Relaxed structures: amorphous Hf57Al26Zr17 oxynitride with 29% N

A learned potential made each cell by melting and quenching, and DFT then relaxed it at 0 K.

A cell of the glass, with its volume free (Al10Hf22N18O44Zr6), relaxed in r2SCAN+rVV10:
100
Lattice="10.6279 0 0 0 10.6279 0 0 0 10.6279" pbc="T T T"
Hf 2.947 8.781 0.275
Al 6.846 3.187 0.371
Hf 9.846 3.172 0.361
O 7.852 7.255 0.405
N 1.358 10.087 0.458
O 6.099 1.509 0.675
O 10.08 5.495 0.724
O 9.327 9.55 0.916
O 6.771 9.534 1.12
O 5.39 3.853 1.151
Al 4.465 5.359 1.244
Hf 2.055 1.349 1.253
O 2.622 5.133 1.363
Hf 7.869 0.617 1.48
N 1.614 7.58 1.481
O 4.172 8.284 1.824
Al 8.013 8.393 1.79
O 7.993 2.781 1.866
N 0.379 2.624 1.983
O 3.931 0.414 2.065
Al 9.361 5.995 2.196
Hf 0.388 9.091 2.169
Hf 4.961 2.208 2.382
O 3.049 2.767 2.57
O 7.727 5.52 2.643
O 9.419 7.697 2.735
O 1.321 0.149 2.989
O 6.45 0.747 2.987
Hf 1.587 4.188 2.977
N 4.702 5.918 2.988
Zr 5.182 9.602 3.015
N 9.006 0.093 3.214
Hf 2.975 7.227 3.181
O 6.808 8.162 3.16
O 10.613 5.433 3.263
Al 6.377 6.495 3.399
Hf 10.499 1.49 3.736
Zr 7.608 3.96 4.036
O 1.103 8.293 4.044
N 5.631 3.045 4.204
N 2.469 5.444 4.389
N 3.895 8.731 4.412
O 1.081 2.94 4.625
Hf 7.721 0.69 4.664
N 8.857 2.453 4.806
Hf 4.526 4.854 4.898
Zr 10.242 6.923 4.867
N 6.41 5.604 5.025
Zr 2.214 9.88 5.018
O 5.684 10.618 5.105
O 3.169 1.1 5.223
N 9.022 5.277 5.29
O 0.387 0.373 5.446
Al 2.173 2.463 5.921
Hf 5.009 1.763 5.966
Al 2.057 5.498 6.191
O 9.064 7.873 6.172
O 3.696 3.346 6.273
O 6.61 8.262 6.341
O 0.911 6.803 6.449
Hf 9.726 3.74 6.488
O 8.177 10.552 6.466
Hf 7.572 6.305 6.554
Hf 4.84 9.247 6.644
O 6.816 2.618 6.717
O 3.674 5.986 6.654
O 1.145 4.109 6.879
N 2.673 9.236 6.873
Al 0.148 0.658 7.147
Al 8.035 8.938 7.312
O 1.622 1.662 7.421
O 9.541 1.901 7.621
N 5.225 0.542 7.651
N 8.532 4.742 7.828
O 5.932 5.297 7.871
Hf 1.232 8.212 7.916
Al 6.895 3.882 8.012
Hf 7.639 1.095 8.118
N 10.577 9.81 8.198
O 5.095 8.062 8.334
O 7.807 7.382 8.454
Hf 4.256 6.241 8.62
Zr 1.912 3.026 8.957
N 7.529 9.91 8.967
O 6.492 2.638 9.219
O 10.593 6.909 9.191
O 2.834 4.861 9.25
N 2.522 7.503 9.376
Hf 8.849 6.02 9.586
Zr 4.865 0.975 9.669
O 0.407 4.197 9.668
Hf 6.435 8.444 9.888
Hf 10.272 10.561 10.014
O 0.599 1.774 10.127
N 3.223 1.995 10.214
O 4.667 9.699 10.2
O 8.75 1.428 10.349
O 8.094 4.269 10.412
Hf 1.413 6.018 10.44
O 5.017 6.39 10.53

A cell of the glass, with its volume free (Al10Hf21N18O44Zr7), relaxed in r2SCAN+rVV10:
100
Lattice="10.6678 0 0 0 10.6678 0 0 0 10.6678" pbc="T T T"
Hf 0.498 7.099 0.054
Zr 8.776 9.991 0.081
O 2.606 0.237 0.16
Al 7.145 1.992 0.284
O 4.243 5.05 0.6
Hf 10.15 2.321 0.796
Al 5.991 4.79 0.796
Hf 7.984 6.832 0.781
N 2.118 8.281 0.849
O 10.408 9.078 0.803
O 5.85 0.705 1.015
N 1.691 5.605 1.083
O 8.36 0.944 1.385
Hf 3.46 6.836 1.357
O 3.813 2.334 1.677
N 6.601 3.311 1.834
N 9.832 6.673 1.797
Zr 1.398 10.07 1.771
O 9.556 3.849 2.033
O 8.292 8.999 2.03
N 0.707 1.384 2.155
N 6.684 6.054 2.166
Hf 6.822 10.34 2.55
Hf 0.36 5.186 2.653
Al 9.788 8.262 2.727
Al 5.248 2.545 2.791
O 5.185 9.088 2.789
O 2.955 0.078 2.936
Hf 2.309 2.084 3.097
Zr 7.834 4.504 3.118
O 4.03 6.641 3.281
O 0.548 9.132 3.364
O 1.795 3.986 3.507
O 5.84 1.082 3.78
O 1.336 6.473 3.884
O 4.261 3.294 4.124
Zr 5.885 7.362 4.064
O 7.168 9.191 4.216
Zr 4.152 10.077 4.4
O 9.681 4.652 4.502
O 9.531 7.782 4.479
Hf 3.02 5.355 4.571
O 7.314 5.973 4.706
O 7.255 3.481 4.903
O 2.439 1.636 5.147
N 8.719 1.086 5.168
Hf 1.028 8.057 5.176
O 2.407 9.569 5.353
O 4.989 5.74 5.548
Hf 8.595 9.647 5.516
N 4.974 8.502 5.616
Hf 6.658 1.627 5.829
Al 3.757 2.765 5.807
Hf 9.517 2.852 5.882
Hf 9.052 6.199 5.864
Al 6.357 4.653 6.006
O 4.673 0.669 6.063
N 2.509 6.666 6.113
O 2.527 4.045 6.206
N 10.556 9.708 6.42
Hf 1.401 0.395 6.461
O 8.138 7.921 6.634
N 5.357 3.16 6.776
N 0.062 7.03 6.774
N 7.168 10.527 6.934
O 9.964 4.593 7.116
Hf 1.231 5.397 7.232
Hf 4.231 6.879 7.169
Hf 5.238 9.777 7.245
N 0.061 1.852 7.27
O 8.063 2.6 7.324
O 7.476 5.454 7.271
Al 10.508 8.52 7.834
O 3.473 8.634 7.872
Zr 8.832 0.767 8.042
O 2.056 0.363 8.329
O 5.847 7.992 8.266
O 4.187 5.236 8.417
Al 4.9 3.582 8.524
Hf 7.811 7.498 8.562
O 9.095 9.217 8.7
Al 0.927 1.655 8.993
Zr 8.505 4.559 9.011
O 1.565 5.827 9.115
O 0.983 8.456 9.129
O 3.445 2.759 9.245
O 4.822 10.298 9.363
O 7.612 0.709 9.612
N 9.379 6.47 9.58
Hf 2.746 9.224 9.663
O 10.236 0.769 9.841
O 5.803 2.757 9.891
Al 5.632 8.774 9.913
N 7.029 5.49 10.08
N 0.908 3.08 10.178
Hf 2.473 4.416 10.205
O 8.533 3.025 10.287
N 7.295 8.5 10.426
O 4.316 7.886 10.503
Hf 4.265 1.356 10.554

A cell of the glass, with its volume free (Al10Hf22N18O44Zr6), relaxed in r2SCAN+rVV10:
100
Lattice="10.5916 0 0 0 10.5916 0 0 0 10.5916" pbc="T T T"
N 4.154 2.727 0.175
N 9.598 3.511 0.214
O 0.522 6.233 0.485
N 9.459 8.93 0.55
O 6.908 8.559 0.662
Al 7.897 9.993 0.925
Al 4.386 4.446 1.024
N 8.353 6.232 1.006
Zr 0.398 2.204 1.121
O 4.86 7.437 1.1
N 2.309 8.46 1.149
Hf 7.864 4.241 1.157
N 2.033 0.656 1.45
O 5.671 0.931 1.477
N 3.108 5.718 1.67
Hf 3.81 1.648 1.816
Hf 10.081 7.338 1.768
N 5.963 4.942 1.922
Hf 6.652 6.958 2.165
Al 1.703 9.707 2.405
O 9.636 1.605 2.473
O 0.7 3.726 2.678
Hf 3.644 7.587 2.684
O 7.625 10.35 2.686
N 3.746 3.32 3.038
O 6.763 2.415 3.137
Al 6.176 0.724 3.184
O 8.653 4.198 3.153
Hf 2.276 4.829 3.172
O 8.373 7.629 3.197
O 0.155 9.123 3.207
N 0.617 6.505 3.506
O 5.407 8.407 3.492
O 4.403 0.766 3.678
N 2.77 9.138 3.843
Hf 5.733 4.09 3.903
Hf 8.882 9.433 3.923
Hf 8.583 2.281 4.016
Hf 10.155 4.927 4.218
O 6.296 6.04 4.217
O 3.144 6.333 4.467
O 9.249 0.581 4.94
Zr 3.113 2.169 4.915
Hf 1.428 7.936 4.858
Zr 4.589 9.625 5.037
O 6.488 0.35 5.095
O 1.515 4.101 5.207
O 7.085 3.369 5.376
O 9.763 3.271 5.499
N 4.379 3.625 5.588
O 8.962 5.854 5.588
Hf 7.156 6.971 5.714
O 8.354 8.678 5.697
Al 10.36 0.321 6.229
N 4.002 0.85 6.214
N 1.266 1.393 6.165
O 0.599 9.332 6.163
Hf 2.972 5.189 6.406
O 1.402 6.7 6.464
O 3.205 8.767 6.492
Al 0.785 3.098 6.64
N 5.832 8.451 6.553
Hf 5.729 2.245 6.659
Hf 8.521 4.334 6.943
O 6.837 5.525 7.096
Zr 7.245 9.939 7.087
Hf 2.415 0.032 7.195
O 4.346 6.093 7.418
O 9.252 0.391 7.606
O 2.269 3.688 7.626
Al 4.381 7.855 7.567
O 7.561 2.741 7.683
Al 0.944 7.664 7.93
O 6.047 0.686 8.016
O 10.207 3.456 7.955
O 4.829 3.094 8.282
O 9.931 7.888 8.541
O 8.878 5.47 8.741
O 1.352 9.363 8.737
O 1.589 6.244 8.828
O 7.799 9.038 8.75
O 2.79 1.049 8.903
Hf 5.835 4.91 8.862
Al 3.06 2.884 9.189
N 3.776 8.19 9.262
Hf 9.794 9.86 9.326
Hf 8.75 2.246 9.36
O 6.31 6.877 9.407
Zr 0.193 4.773 9.646
Hf 8.291 7.249 9.711
O 10.497 1.077 9.994
Hf 5.825 1.509 10.021
O 4.212 5.234 9.974
N 6.904 3.465 10.085
O 1.629 3.454 10.211
Hf 2.811 9.915 10.217
N 7.822 0.719 10.269
Al 5.398 8.381 10.265
O 4.786 10.187 10.278
Zr 2.735 6.72 10.451

A cell of the glass, with its volume free (Al10Hf21N18O44Zr7), relaxed in r2SCAN+rVV10:
100
Lattice="10.7496 0 0 0 10.7496 0 0 0 10.7496" pbc="T T T"
O 1.46 1.925 0.032
O 1.052 8.527 0.089
Al 3.047 1.287 0.229
O 9.964 0.217 0.26
N 9.065 5.423 0.436
N 6.42 8.5 0.36
O 2.899 10.277 0.351
N 3.584 7.121 0.667
Zr 8.075 10.114 0.797
N 8.53 2.731 0.905
O 3.056 4.101 0.872
O 6.106 5.558 1.026
Hf 6.352 2.058 1.176
Hf 10.456 1.907 1.324
O 0.481 3.918 1.429
O 4.245 1.454 1.537
Al 10.688 5.599 1.532
Zr 5.272 7.252 1.755
Zr 2.333 8.956 1.805
O 4.565 9.363 1.99
Hf 8.002 4.765 2.133
N 7.05 0.483 2.456
O 1.401 6.123 2.495
N 6.694 3.257 2.716
O 1.686 2.222 2.761
Hf 2.404 4.27 2.783
O 0.324 8.627 2.914
O 9.635 5.902 3.016
N 10.014 0.909 3.136
Al 3.294 1.38 3.099
O 2.345 10.546 3.058
O 8.095 8.929 3.26
O 4.079 5.528 3.399
Hf 5.869 9.953 3.474
O 9.201 3.523 3.641
O 6.99 5.746 3.696
Zr 8.011 1.866 3.762
O 3.826 2.963 3.846
Al 1.114 7.3 3.789
O 5.561 7.898 3.761
O 2.74 8.045 3.843
Hf 5.501 4.147 4.09
Zr 9.848 9.692 4.183
O 4.417 0.427 4.26
O 1.074 4.112 4.352
Hf 0.419 2.16 4.477
Hf 7.395 7.538 4.76
Zr 10.027 5.007 4.871
O 6.492 2.415 5.092
Hf 2.57 10.004 5.062
Zr 4.272 6.69 5.221
O 1.777 1.12 5.343
O 0.515 6.619 5.298
O 8.923 0.793 5.443
O 6.438 9.75 5.394
O 0.845 9.213 5.531
N 8.834 8.716 5.86
Hf 4.95 1.596 6.041
N 5.21 4.857 5.96
O 8.58 6.045 5.973
O 10.142 3.243 6.092
O 3.468 8.422 6.233
N 6.017 7.308 6.338
O 2.842 5.832 6.503
O 3.726 0.023 6.747
Hf 8.059 10.396 6.873
Hf 1.64 7.528 6.972
Al 9.149 7.398 7.106
Hf 5.32 9.163 7.096
N 6.239 0.682 7.311
Hf 6.687 5.507 7.409
O 4.58 2.874 7.519
Al 3.949 4.706 7.515
Hf 9.457 2.457 7.805
N 10.646 7.817 8.108
O 9.447 0.385 8.2
O 7.047 9.089 8.19
Al 3.187 10.653 8.448
N 7.718 3.323 8.516
O 1.524 10.32 8.455
N 8.128 6.631 8.556
O 2.549 7.32 8.641
N 5.215 5.567 8.682
Hf 6.034 2.051 8.843
O 4.369 9.362 8.894
O 2.915 4.361 8.996
N 10.404 3.436 9.239
O 3.985 1.12 9.486
Hf 10.68 9.762 9.458
Al 7.361 8.041 9.566
Hf 9.763 6.828 9.797
Al 8.787 3.828 10.143
Hf 1.415 3.909 10.19
Al 2.139 7.213 10.271
N 8.996 8.625 10.332
N 6.647 0.518 10.423
O 5.499 3.211 10.479
Hf 4.571 5.009 10.486
O 0.877 5.94 10.574
Hf 4.994 9.947 10.717

A cell of the glass, with its volume free (Al10Hf22N18O44Zr6), relaxed in r2SCAN+rVV10:
100
Lattice="10.5765 0 0 0 10.5765 0 0 0 10.5765" pbc="T T T"
O 0.244 2.379 0.05
O 6.637 7.648 0.078
O 0.977 7.817 0.158
Al 1.662 1.272 0.355
O 9.694 5.486 0.376
O 9.403 0.149 0.519
Al 4.041 2.336 0.49
O 6.487 5.256 0.844
Zr 0.746 4.235 0.891
O 2.406 2.794 1.138
O 5.691 2.772 1.079
O 8.949 8.174 1.149
Hf 0.221 9.364 1.221
Zr 2.484 7.064 1.254
Al 5.275 7.191 1.272
O 7 9.872 1.448
Hf 8.2 6.242 1.528
O 8.01 1.908 1.649
O 4.235 0.814 1.763
O 4.08 8.443 1.876
N 1.317 0.644 2.134
O 4.25 5.868 2.137
Zr 6.277 0.997 2.202
N 1.459 5.522 2.439
Zr 9.686 1.298 2.525
Hf 5.609 4.296 2.493
O 6.576 7.243 2.625
N 1.548 8.436 2.619
O 0.051 3.253 2.725
Zr 3.133 9.828 3.013
Hf 7.858 8.9 3.086
N 7.664 4.614 3.169
N 3.732 3.516 3.346
N 9.676 9.824 3.274
Hf 1.932 2.397 3.351
N 9.137 6.824 3.382
O 5.991 2.421 3.862
Hf 10.39 5.137 3.926
Hf 3.057 5.392 3.856
O 6.579 10.307 3.924
O 8.63 1.618 4.245
Hf 0.282 8.447 4.284
O 5.281 5.52 4.444
Hf 7.233 6.266 4.443
O 3.331 1.161 4.551
Al 4.441 2.551 4.72
O 4.341 9.185 4.703
Hf 7.638 3.229 4.792
O 1.931 9.507 4.898
N 1.616 4.268 4.962
N 0.692 1.503 5.087
O 9.505 3.96 5.346
O 0.233 6.653 5.313
N 7.536 8.112 5.296
N 3.08 6.677 5.544
Hf 6.039 9.499 5.753
Al 2.181 0.556 5.877
Zr 9.489 0.75 5.997
Al 3.254 8.502 5.99
O 7.244 5.013 6.081
Al 0.992 3.002 6.2
O 4.805 3.461 6.17
O 10.189 9.316 6.276
Hf 4.86 5.618 6.535
O 7.673 10.436 6.637
O 7.899 2.358 6.7
Hf 1.609 5.792 6.66
O 2.393 2.108 6.948
O 4.905 7.864 6.918
O 5.192 0.402 7.155
Hf 8.636 8.191 7.157
N 2.606 9.86 7.284
Hf 8.837 4.318 7.401
O 0.33 4.159 7.458
Al 6.79 1.168 7.699
N 3.266 4.982 7.697
N 10.234 0.98 7.947
O 9.088 6.298 7.85
Hf 3.898 2.949 8.034
O 1.192 7.292 7.959
O 7.123 8.544 8.329
Hf 0.691 9.765 8.284
O 5.908 5.603 8.39
O 5.841 2.496 8.472
Al 3.902 10.527 8.457
Hf 5.341 7.715 8.997
N 9.629 8.662 9.047
N 8.305 3.539 9.197
O 7.527 0.561 9.251
Hf 10.492 6.775 9.395
Al 3.347 5.362 9.517
O 4.799 9.509 9.482
O 3.343 1.353 9.581
Hf 9.194 1.71 9.601
Hf 6.307 4.073 9.729
N 4.177 3.826 9.925
O 1.65 5.423 10.112
O 1.289 10.303 10.14
Hf 7.88 9.307 10.192
N 4.002 6.864 10.306

A cell of the glass, with its volume free (Al10Hf22N18O44Zr6), relaxed in r2SCAN+rVV10:
100
Lattice="10.7379 0 0 0 10.7379 0 0 0 10.7379" pbc="T T T"
N 10.628 6.443 0.39
N 9.469 1.559 0.526
Hf 5.568 3.149 0.467
N 1.344 3.635 0.565
O 3.615 2.485 1.017
O 9.078 4.251 1.143
O 2.847 7.126 1.102
Hf 7.545 0.622 1.202
Zr 6.648 8.132 1.206
O 4.679 4.842 1.408
Al 8.975 6.058 1.358
Al 0.173 2.432 1.501
O 5.661 1.294 1.552
O 3.102 10.058 1.865
O 6.815 3.675 1.987
O 7.343 6.405 2.133
Hf 0.831 7.096 2.051
O 10.578 8.927 2.129
Hf 2.9 4.246 2.17
Al 3.504 8.351 2.211
O 1.206 1.161 2.269
O 7.82 9.519 2.31
Hf 3.919 1.016 2.55
N 5.219 8.074 2.634
Al 8.48 3.257 2.662
O 1.355 5.352 2.949
Hf 1.26 10.023 3.032
O 7.849 1.581 3.073
Hf 5.975 5.21 3.108
N 9.757 6.659 3.097
N 10.389 3.074 3.206
N 2.148 8.164 3.428
N 3.088 2.693 3.515
Zr 9.131 8.571 3.659
O 8.293 4.452 3.979
N 3.881 5.353 3.968
N 5.189 0.115 4.066
Al 5.568 9.07 4.118
Hf 10.354 4.976 4.169
Hf 1.167 2.129 4.316
O 10.423 10.004 4.402
O 5.965 3.515 4.49
N 2.175 0.261 4.736
Hf 6.6 1.49 4.777
Zr 2.678 6.818 4.882
O 6.396 6.026 4.959
Zr 3.883 3.639 5.211
O 6.87 8.583 5.22
O 0.931 6.021 5.405
O 4.296 8.593 5.407
O 1.704 3.57 5.636
O 9.271 8.017 5.7
O 7.889 0.188 5.773
Hf 7.531 4.49 5.898
N 4.652 1.779 5.968
Hf 3.866 10.673 5.951
O 0.047 1.637 6.081
Hf 0.69 10.31 6.179
N 9.627 4.812 6.279
O 1.103 8.301 6.286
Hf 5.567 7.164 6.415
N 7.301 2.557 6.726
Hf 10.436 6.819 6.84
Hf 8.03 9.125 6.916
N 3.538 6.582 6.968
Al 8.477 1.143 7.219
O 4.564 4.048 7.179
Zr 0.135 3.382 7.26
O 2.401 10.172 7.331
O 6.783 5.7 7.375
O 9.877 10.345 7.508
Hf 5.473 2.229 7.75
O 5.013 0.222 8.022
Al 3.319 4.981 7.995
Zr 2.427 8.139 7.996
N 6.364 8.305 7.987
O 8.91 7.444 8.259
O 9.484 2.069 8.425
N 1.863 3.796 8.386
O 7.657 10.703 8.37
N 0.787 7.016 8.623
Al 6.124 9.931 8.953
O 10.029 4.459 9.053
Hf 7.137 6.535 9.154
O 4.469 2.787 9.446
O 3.57 8.471 9.544
Hf 10.198 0.378 9.584
O 1.313 0.963 9.645
O 3.179 5.598 9.653
Al 9.992 7.619 9.794
O 7.039 4.556 9.888
Hf 0.981 5.23 9.884
Hf 2.479 2.499 9.96
Hf 8.661 3.305 10.089
O 10.163 9.301 10.133
O 7.063 1.986 10.308
Al 3.88 6.999 10.421
O 5.639 7.018 10.474
O 8.317 7.199 10.723
O 6.556 9.863 10.705
